Relaxed crystal structures

InSn2S4 (Cmmm), relaxed in r2SCAN:
{"group": "Cmmm", "cell": {"a": 8.021, "b": 10.921, "c": 3.864}, "sites": [["In", "2a", 0, 0, 0], ["Sn", "4f", 0.25, 0.25, 0.5], ["S", "4h", 0.2261, 0, 0.5], ["S", "4i", 0, 0.2465, 0]]}

Na2TlInS4 (P2/m), relaxed in r2SCAN:
{"group": "P2/m", "cell": {"a": 6.715, "b": 3.869, "c": 7.025, "beta": 108.62}, "sites": [["In", "1a", 0, 0, 0], ["Tl", "1e", 0.5, 0.5, 0], ["Na", "1f", 0, 0.5, 0.5], ["Na", "1g", 0.5, 0, 0.5], ["S", "2m", 0.7487, 0, 0.2245], ["S", "2n", 0.2338, 0.5, 0.2229]]}

CuInTiS4 (Imma), relaxed in r2SCAN:
{"group": "Imma", "cell": {"a": 7.103, "b": 7.314, "c": 10.467}, "sites": [["In", "4a", 0, 0, 0], ["Ti", "4d", 0.25, 0.25, 0.75], ["Cu", "4e", 0, 0.25, 0.3752], ["S", "8h", 0, -0.0167, 0.2562], ["S", "8i", 0.2517, 0.25, -0.0141]]}

Na2TlInSeS3 (R3m), relaxed in r2SCAN:
{"group": "R3m", "cell": {"a": 3.909, "c": 40.518}, "sites": [["In", "3a", 0, 0, 0], ["Tl", "3a", 0, 0, 0.4967], ["Na", "3a", 0, 0, 0.253], ["Na", "3a", 0, 0, 0.7477], ["S", "3a", 0, 0, 0.1254], ["S", "3a", 0, 0, 0.3685], ["S", "3a", 0, 0, 0.6311], ["Se", "3a", 0, 0, 0.8709]]}

Na4PbMgIn2Se2S6 (P2/m), relaxed in r2SCAN:
{"group": "P2/m", "cell": {"a": 6.669, "b": 3.885, "c": 13.674, "beta": 99.63}, "sites": [["Pb", "1a", 0, 0, 0], ["Mg", "1e", 0.5, 0.5, 0], ["In", "1g", 0.5, 0, 0.5], ["In", "1f", 0, 0.5, 0.5], ["S", "2m", 0.3677, 0, 0.1066], ["Se", "2n", 0.8628, 0.5, 0.1215], ["Na", "2m", 0.7412, 0, 0.2616], ["Na", "2n", 0.2612, 0.5, 0.2481], ["S", "2m", 0.1319, 0, 0.3932], ["S", "2n", 0.6286, 0.5, 0.3923]]}

Na4CaPbIn2SeS7 (Pm), relaxed in r2SCAN:
{"group": "Pm", "cell": {"a": 6.77, "b": 3.915, "c": 13.614, "beta": 99.8}, "sites": [["Pb", "1a", 0, 0, 0], ["Ca", "1b", 0.4941, 0.5, -0.0024], ["In", "1a", 0.4992, 0, 0.5049], ["In", "1b", 0.001, 0.5, 0.5032], ["S", "1a", 0.3545, 0, 0.1154], ["Se", "1b", 0.877, 0.5, 0.1264], ["Na", "1a", 0.7417, 0, 0.265], ["Na", "1b", 0.2616, 0.5, 0.2556], ["S", "1a", 0.132, 0, 0.3973], ["S", "1b", 0.6286, 0.5, 0.3969], ["S", "1a", 0.6466, 0, 0.8834], ["S", "1b", 0.1178, 0.5, 0.881], ["Na", "1a", 0.2499, 0, 0.7469], ["Na", "1b", 0.7482, 0.5, 0.7497], ["S", "1a", 0.8694, 0, 0.6091], ["S", "1b", 0.3699, 0.5, 0.6119]]}

Na4MgIn2GeSe2S6 (P2/m), relaxed in r2SCANh:
{"group": "P2/m", "cell": {"a": 6.552, "b": 3.792, "c": 13.546, "beta": 99.34}, "sites": [["Ge", "1a", 0, 0, 0], ["Mg", "1e", 0.5, 0.5, 0], ["In", "1g", 0.5, 0, 0.5], ["In", "1f", 0, 0.5, 0.5], ["S", "2m", 0.3379, 0, 0.0986], ["Se", "2n", 0.8775, 0.5, 0.1098], ["Na", "2m", 0.7432, 0, 0.2543], ["Na", "2n", 0.2588, 0.5, 0.2468], ["S", "2m", 0.1314, 0, 0.3914], ["S", "2n", 0.6287, 0.5, 0.3895]]}

Na12Mg2In8Ge2Se5S19 (Pm), relaxed in r2SCAN:
{"group": "Pm", "cell": {"a": 6.596, "b": 7.63, "c": 20.046, "beta": 90.09}, "sites": [["Ge", "1a", -0.0062, 0, -0.0005], ["Ge", "1b", 0.0026, 0.5, 0.001], ["Mg", "2c", 0.5038, 0.2567, -0.0007], ["Se", "1a", 0.3132, 0, 0.0706], ["S", "1b", 0.308, 0.5, 0.0668], ["Se", "2c", 0.8402, 0.2527, 0.0738], ["Na", "1a", 0.6635, 0, 0.1725], ["Na", "1b", 0.6539, 0.5, 0.1706], ["Na", "2c", 0.1726, 0.256, 0.168], ["S", "1a", -0.0008, 0, 0.2629], ["S", "1b", -0.0014, 0.5, 0.2628], ["S", "2c", 0.4983, 0.2504, 0.2625], ["In", "1a", 0.3313, 0, 0.3358], ["In", "1b", 0.3314, 0.5, 0.3362], ["In", "2c", 0.8332, 0.2499, 0.3355], ["S", "1a", 0.6651, 0, 0.4084], ["S", "1b", 0.6659, 0.5, 0.4085], ["S", "2c", 0.1663, 0.2499, 0.4091], ["Na", "1a", -0.0001, 0, 0.5014], ["Na", "1b", 0, 0.5, 0.5015], ["Na", "2c", 0.4997, 0.25, 0.5015], ["S", "1a", 0.334, 0, 0.5946], ["S", "1b", 0.3341, 0.5, 0.5946], ["S", "2c", 0.8335, 0.2499, 0.5937], ["In", "1a", 0.6686, 0, 0.6668], ["In", "1b", 0.6686, 0.5, 0.6668], ["In", "2c", 0.1661, 0.25, 0.6677], ["S", "1a", 0.0003, 0, 0.7402], ["S", "1b", 0.0002, 0.5, 0.7401], ["S", "2c", 0.5018, 0.2499, 0.7405], ["Na", "1a", 0.342, 0, 0.831], ["Na", "1b", 0.3425, 0.5, 0.8309], ["Na", "2c", 0.8249, 0.2502, 0.8355], ["S", "1a", 0.6939, 0, 0.9337], ["S", "1b", 0.6958, 0.5, 0.9332], ["Se", "2c", 0.1596, 0.2506, 0.927]]}

Na8Mg2In4SnGeTeSe4S11 (P1), relaxed in r2SCAN:
{"group": "P1", "cell": {"a": 6.651, "b": 7.722, "c": 13.712, "alpha": 90.09, "beta": 99.34, "gamma": 90.04}, "sites": [["Ge", "1a", 0.0065, -0.0061, 0.0005], ["Sn", "1a", -0.0034, 0.5045, -0.0028], ["Mg", "1a", 0.4829, 0.2572, -0.0034], ["Mg", "1a", 0.4973, 0.7451, 0.0001], ["S", "1a", 0.3367, -0.0012, 0.0957], ["S", "1a", 0.356, 0.5031, 0.103], ["Se", "1a", 0.6538, -0.0005, 0.8947], ["S", "1a", 0.6379, 0.5014, 0.894], ["Te", "1a", 0.869, 0.2403, 0.122], ["Se", "1a", 0.8727, 0.758, 0.1113], ["Se", "1a", 0.1215, 0.2452, 0.8851], ["Se", "1a", 0.126, 0.7573, 0.8858], ["Na", "1a", 0.7467, 0.9869, 0.2679], ["Na", "1a", 0.7406, 0.511, 0.262], ["Na", "1a", 0.2801, 0.2511, 0.2502], ["Na", "1a", 0.2568, 0.7503, 0.2459], ["Na", "1a", 0.2515, 0.0013, 0.7407], ["Na", "1a", 0.261, 0.4993, 0.7462], ["Na", "1a", 0.7408, 0.2563, 0.7496], ["Na", "1a", 0.7416, 0.7439, 0.7495], ["S", "1a", 0.1356, -0.0016, 0.3942], ["S", "1a", 0.1334, 0.5003, 0.3938], ["S", "1a", 0.6308, 0.2494, 0.3935], ["S", "1a", 0.6272, 0.7486, 0.3941], ["S", "1a", 0.869, 0.0001, 0.6069], ["S", "1a", 0.8696, 0.4997, 0.6076], ["S", "1a", 0.37, 0.2504, 0.6094], ["S", "1a", 0.371, 0.7494, 0.6103], ["In", "1a", 0.5006, -0.0001, 0.5028], ["In", "1a", 0.4998, 0.4991, 0.5022], ["In", "1a", 0.0014, 0.2498, 0.4997], ["In", "1a", 0.0024, 0.7494, 0.5015]]}

Na8Mg2In4SnGeTeSe4S11 (P1), relaxed in r2SCANh:
{"group": "P1", "cell": {"a": 6.635, "b": 7.707, "c": 13.688, "alpha": 90.09, "beta": 99.33, "gamma": 90.04}, "sites": [["Ge", "1a", 0.006, -0.0068, 0.0009], ["Sn", "1a", -0.0027, 0.504, -0.0031], ["Mg", "1a", 0.4831, 0.2577, -0.0034], ["Mg", "1a", 0.4974, 0.745, 0], ["S", "1a", 0.3352, -0.0012, 0.0953], ["S", "1a", 0.3552, 0.5033, 0.1028], ["Se", "1a", 0.6559, -0.0003, 0.8953], ["S", "1a", 0.6392, 0.5015, 0.8942], ["Te", "1a", 0.8696, 0.2407, 0.1217], ["Se", "1a", 0.8732, 0.7578, 0.1108], ["Se", "1a", 0.1215, 0.2454, 0.8854], ["Se", "1a", 0.1258, 0.7574, 0.8861], ["Na", "1a", 0.7472, 0.987, 0.2677], ["Na", "1a", 0.7407, 0.5108, 0.2619], ["Na", "1a", 0.2799, 0.2512, 0.2503], ["Na", "1a", 0.2565, 0.7502, 0.2462], ["Na", "1a", 0.2509, 0.0013, 0.7407], ["Na", "1a", 0.2608, 0.499, 0.7464], ["Na", "1a", 0.7411, 0.2565, 0.7496], ["Na", "1a", 0.7418, 0.744, 0.7493], ["S", "1a", 0.1356, -0.0016, 0.3946], ["S", "1a", 0.1335, 0.5004, 0.3942], ["S", "1a", 0.6309, 0.2494, 0.3937], ["S", "1a", 0.6274, 0.7487, 0.3942], ["S", "1a", 0.8687, 0.0001, 0.6066], ["S", "1a", 0.8693, 0.4997, 0.6072], ["S", "1a", 0.3698, 0.2504, 0.6091], ["S", "1a", 0.3708, 0.7494, 0.61], ["In", "1a", 0.5005, -0.0001, 0.5027], ["In", "1a", 0.4998, 0.4992, 0.5021], ["In", "1a", 0.0013, 0.2498, 0.4996], ["In", "1a", 0.0023, 0.7494, 0.5015]]}

Na8Mg2In4SnGeTeSe4S11 (P1), relaxed in r2SCAN:
{"group": "P1", "cell": {"a": 7.06, "b": 9.129, "c": 13.667, "alpha": 90.94, "beta": 89.47, "gamma": 90.26}, "sites": [["Ge", "1a", 0.0666, 0.1199, 0.0127], ["Mg", "1a", 0.5584, 0.3633, 0.0119], ["Mg", "1a", 0.9319, 0.8643, 0.2451], ["Sn", "1a", 0.4221, 0.6309, 0.2429], ["In", "1a", 0.0764, 0.1287, 0.4783], ["In", "1a", 0.574, 0.37, 0.4777], ["In", "1a", 0.9277, 0.8914, 0.7609], ["In", "1a", 0.4436, 0.6288, 0.7538], ["Na", "1a", 0.1112, 0.6175, -0.0231], ["Na", "1a", 0.9322, 0.384, 0.2057], ["Na", "1a", 0.5641, 0.8698, -0.0048], ["Na", "1a", 0.4198, 0.1125, 0.2258], ["Na", "1a", 0.0509, 0.6374, 0.5075], ["Na", "1a", 0.8704, 0.4007, 0.7853], ["Na", "1a", 0.5971, 0.9016, 0.5009], ["Na", "1a", 0.4464, 0.126, 0.7687], ["S", "1a", 0.0409, 0.0976, 0.1729], ["S", "1a", 0.9532, 0.8942, 0.421], ["S", "1a", 0.543, 0.3991, 0.1881], ["Se", "1a", 0.4334, 0.6232, 0.43], ["Te", "1a", 0.0583, 0.1449, 0.6832], ["S", "1a", 0.9479, 0.912, 0.9461], ["Se", "1a", 0.5473, 0.3894, 0.6681], ["S", "1a", 0.501, 0.5902, 0.9286], ["S", "1a", 0.1074, 0.6516, 0.181], ["Se", "1a", 0.9217, 0.368, 0.4188], ["S", "1a", 0.5995, 0.8413, 0.1931], ["S", "1a", 0.4149, 0.1416, 0.4276], ["Se", "1a", 0.0814, 0.6424, 0.7212], ["S", "1a", 0.9089, 0.3229, 0.9755], ["S", "1a", 0.5932, 0.863, 0.7071], ["S", "1a", 0.3737, 0.1377, 0.9701]]}

Na8Mg2In4SnGeTeSe4S11 (P1), relaxed in r2SCAN:
{"group": "P1", "cell": {"a": 13.102, "b": 6.603, "c": 9.782, "alpha": 89.22, "beta": 90.69, "gamma": 89.88}, "sites": [["Ge", "1a", 0.0017, 0.0292, 0.017], ["Mg", "1a", 0.0107, 0.535, 0.2375], ["Sn", "1a", 0.2366, 0.4937, 0.515], ["Mg", "1a", 0.2298, 0.0084, 0.7558], ["In", "1a", 0.4923, -0.0141, -0.0049], ["In", "1a", 0.4901, 0.5, 0.2537], ["In", "1a", 0.7592, 0.5108, 0.4936], ["In", "1a", 0.7728, -0.0012, 0.7522], ["Na", "1a", 0.0072, 0.0432, 0.4158], ["Na", "1a", 0.0035, 0.5197, 0.7707], ["Na", "1a", 0.2618, 0.5021, -0.0595], ["Na", "1a", 0.25, -0.0034, 0.2204], ["Na", "1a", 0.4839, -0.0162, 0.603], ["Na", "1a", 0.501, 0.4669, 0.6858], ["Na", "1a", 0.7781, 0.4777, 0.0742], ["Na", "1a", 0.7431, 0.0157, 0.3229], ["S", "1a", 0.1013, 0.2608, 0.116], ["S", "1a", 0.9117, 0.8306, 0.1539], ["S", "1a", 0.1069, 0.8313, 0.9032], ["S", "1a", 0.8889, 0.2164, 0.8932], ["S", "1a", 0.323, 0.7062, 0.6761], ["S", "1a", 0.1251, 0.2555, 0.625], ["S", "1a", 0.1411, 0.7117, 0.3659], ["Se", "1a", 0.3693, 0.2681, 0.4028], ["S", "1a", 0.3822, 0.1838, 0.8379], ["S", "1a", 0.8673, 0.3455, 0.3259], ["S", "1a", 0.3835, 0.731, 0.1133], ["Se", "1a", 0.6006, 0.2311, 0.1405], ["Te", "1a", 0.6374, 0.7374, 0.8758], ["Se", "1a", 0.5988, 0.7193, 0.4155], ["Se", "1a", 0.883, 0.7771, 0.5955], ["S", "1a", 0.668, 0.231, 0.6104]]}
